Relaxed surfaces of KAuF6 (R-3)

Miller indices refer to the conventional cell with roughly a = 7.3 Å, c = 7.1 Å. A slab's termination, or an adsorbate's site, needn't be the most stable one. Unless it was free, the lattice is the bulk crystal's, which may come from another functional.

A (11-20) slab (3 Au, 18 F and 3 K atoms), relaxed in r2SCAN+rVV10:
24
Lattice="4.8618 0 0 -1.3512 6.2353 0 0 0 25.8569" pbc="T T F"
F 0.88 2.263 7.763
F 3.236 3.617 8.162
F 1.007 4.834 8.805
Au 1.742 3.119 9.227
K -1.348 6.229 9.329
F 2.485 1.404 9.627
F 0.232 2.625 10.3
F 2.619 3.964 10.708
F 0.206 5.409 11.447
F 3.958 0.468 11.883
F 1.726 1.72 12.492
Au 2.431 0 12.928
K -0.676 3.118 12.928
F 1.784 4.515 13.364
F -0.447 5.768 13.974
F 3.304 0.827 14.41
F 0.892 2.271 15.148
F 3.278 3.611 15.557
F 1.025 4.831 16.23
K 4.858 0.007 16.528
Au 1.769 3.116 16.63
F 2.503 1.402 17.052
F 0.274 2.618 17.695
F 2.631 3.972 18.093

A (14-50) slab (8 Au, 48 F and 8 K atoms), relaxed in r2SCAN+rVV10:
64
Lattice="7.1556 0 0 -2.3852 11.2086 0 0 0 27.9746" pbc="T T F"
F 4.837 4.137 7.781
F 2.519 5.641 7.854
F 2.521 3.306 9.033
Au 3.671 4.817 9.122
K 0.109 4.811 9.239
F 4.839 6.34 9.201
F 2.393 8.19 9.152
F 0.043 9.606 9.219
F 4.822 3.953 10.392
F 0.107 7.282 10.4
F 2.511 5.507 10.484
Au 1.217 8.835 10.501
F 2.365 0.906 10.552
F 0.058 2.405 10.556
K 4.796 8.753 10.572
F 2.334 10.383 10.578
F 0.036 0.072 11.736
F 2.387 8.031 11.789
Au 1.184 1.593 11.871
F 0.033 9.483 11.862
K 4.74 1.618 11.951
F 2.325 3.12 11.987
F -0.013 4.896 11.961
F 4.836 6.416 12.016
F 2.303 0.777 13.184
F -0.005 2.281 13.208
F 4.821 4.079 13.242
Au -1.176 5.595 13.305
K 2.4 5.62 13.289
F 4.723 8.913 13.33
F -0.024 7.116 13.367
F 2.415 10.442 13.387
F -0.03 4.769 14.588
F 4.818 6.298 14.645
F 2.409 8.096 14.608
K -0.015 9.592 14.685
Au 3.561 9.617 14.67
F 4.72 11.132 14.733
F 4.775 1.722 14.766
F 2.467 3.226 14.791
F 2.446 0.883 15.987
K 0.031 2.385 16.024
F 4.704 8.795 15.958
F 2.398 10.316 16.014
Au 3.586 2.41 16.104
F 2.352 5.729 16.113
F 4.734 3.932 16.239
F -0.002 7.181 16.185
F 4.712 1.598 17.419
F 2.406 3.097 17.423
F 0.051 4.829 17.397
K 4.745 6.459 17.403
Au 1.168 6.377 17.474
F -0.126 9.705 17.491
F 7.104 0.05 17.583
F 2.278 7.93 17.575
K 2.276 10.4 18.736
F 2.343 5.606 18.756
F -0.007 7.021 18.823
F 4.702 8.872 18.773
F 2.25 0.697 18.942
Au -1.286 10.394 18.853
F -0.134 9.571 20.121
F 4.704 11.075 20.194

A (10-10) slab (5 Au, 30 F and 5 K atoms), relaxed in r2SCAN+rVV10:
40
Lattice="7.1556 0 0 0 7.3378 0 0 0 26.9551" pbc="T T F"
F 4.82 3.267 7.783
F 2.495 4.715 8.137
F 2.508 2.202 8.854
Au 3.652 3.675 9.228
K 0.09 3.644 9.336
F 4.813 5.16 9.595
F 2.376 6.909 9.908
F 0.065 1.039 10.194
F 4.809 2.591 10.311
F 2.488 4.086 10.696
F 0.053 5.865 10.923
Au 1.197 0.002 11.334
K 4.752 7.33 11.394
F 2.335 1.482 11.726
F 7.128 3.234 12.029
F 4.819 4.718 12.367
F 2.32 6.293 12.467
F 0.006 0.427 12.775
F 4.808 2.189 13.129
K 2.385 3.669 13.478
Au 5.963 3.669 13.478
F 7.118 5.148 13.826
F 4.764 6.911 14.18
F 2.45 1.045 14.488
F 7.107 2.62 14.588
F 4.798 4.104 14.926
F 2.435 5.856 15.229
K 0.018 0.008 15.561
Au 3.573 7.336 15.622
F 4.718 1.473 16.032
F 2.283 3.252 16.259
F 7.117 4.747 16.644
F 4.705 6.299 16.762
F 2.395 0.429 17.048
F 7.113 2.178 17.361
K 4.681 3.694 17.619
Au 1.118 3.663 17.727
F 2.262 5.135 18.102
F 2.275 2.623 18.819
F 7.106 4.071 19.173

A (01-12) slab (4 Au, 24 F and 4 K atoms), relaxed in r2SCAN+rVV10:
32
Lattice="4.8618 0 0 0 7.3378 0 0 0 28.3542" pbc="T T F"
F 3.868 6.91 7.777
F 2.28 1.541 8.682
F 1.625 6.229 9.029
Au 3.109 0.007 9.457
K 0.645 3.661 9.593
F 4.62 1.088 9.922
F 3.973 5.839 10.266
F 3.131 3.255 10.912
F 2.382 0.43 11.186
F 1.551 5.152 11.82
F 0.906 2.627 12.181
K 4.852 0.011 12.563
Au 2.435 3.674 12.645
F 3.961 4.724 13.101
F 3.319 2.194 13.462
F 2.449 6.914 13.986
F 1.737 4.093 14.368
F 0.867 1.475 14.892
F 0.225 6.282 15.253
Au 1.751 7.332 15.709
K 4.196 3.658 15.791
F 3.28 1.042 16.173
F 2.635 5.855 16.534
F 1.804 3.239 17.168
F 1.055 0.414 17.442
F 0.213 5.167 18.089
F 4.428 2.581 18.433
K 3.541 0.008 18.762
Au 1.077 3.662 18.898
F 2.561 4.778 19.325
F 1.907 2.128 19.672
F 0.318 4.097 20.577

A (11-20) slab (5 Au, 30 F and 5 K atoms), relaxed in r2SCAN+rVV10 with the first 14 atoms held:
40
Lattice="4.8618 0 0 -1.3512 6.2353 0 0 0 33.1946" pbc="T T F"
F 1.788 4.515 13.357
F -0.445 5.772 13.98
F 3.309 0.827 14.408
F 0.877 2.29 15.118
F 3.28 3.581 15.546
F 1.047 4.838 16.169
K 0 0 16.597
Au 1.755 3.118 16.597
F 2.463 1.397 17.026
F 0.23 2.654 17.648
F 2.634 3.945 18.077
F 0.201 5.408 18.787
F 3.956 0.463 19.215
F 1.723 1.721 19.838
F 0.885 2.258 7.758
F 3.238 3.615 8.157
F 1.009 4.83 8.799
Au 1.744 3.116 9.222
K -1.344 6.224 9.329
F 2.489 1.402 9.623
F 0.235 2.62 10.294
F 2.62 3.961 10.703
F 0.203 5.409 11.449
F 3.956 0.467 11.88
F 1.724 1.719 12.496
Au 2.431 0 12.931
K 4.181 3.121 12.903
Au 2.431 0 20.264
K -0.671 3.114 20.292
F 1.787 4.516 20.699
F -0.445 5.769 21.314
F 3.308 0.827 21.745
F 0.891 2.274 22.492
F 3.276 3.615 22.901
F 1.022 4.834 23.572
K 4.854 0.011 23.866
Au 1.767 3.119 23.973
F 2.501 1.405 24.396
F 0.272 2.621 25.037
F 2.626 3.977 25.437
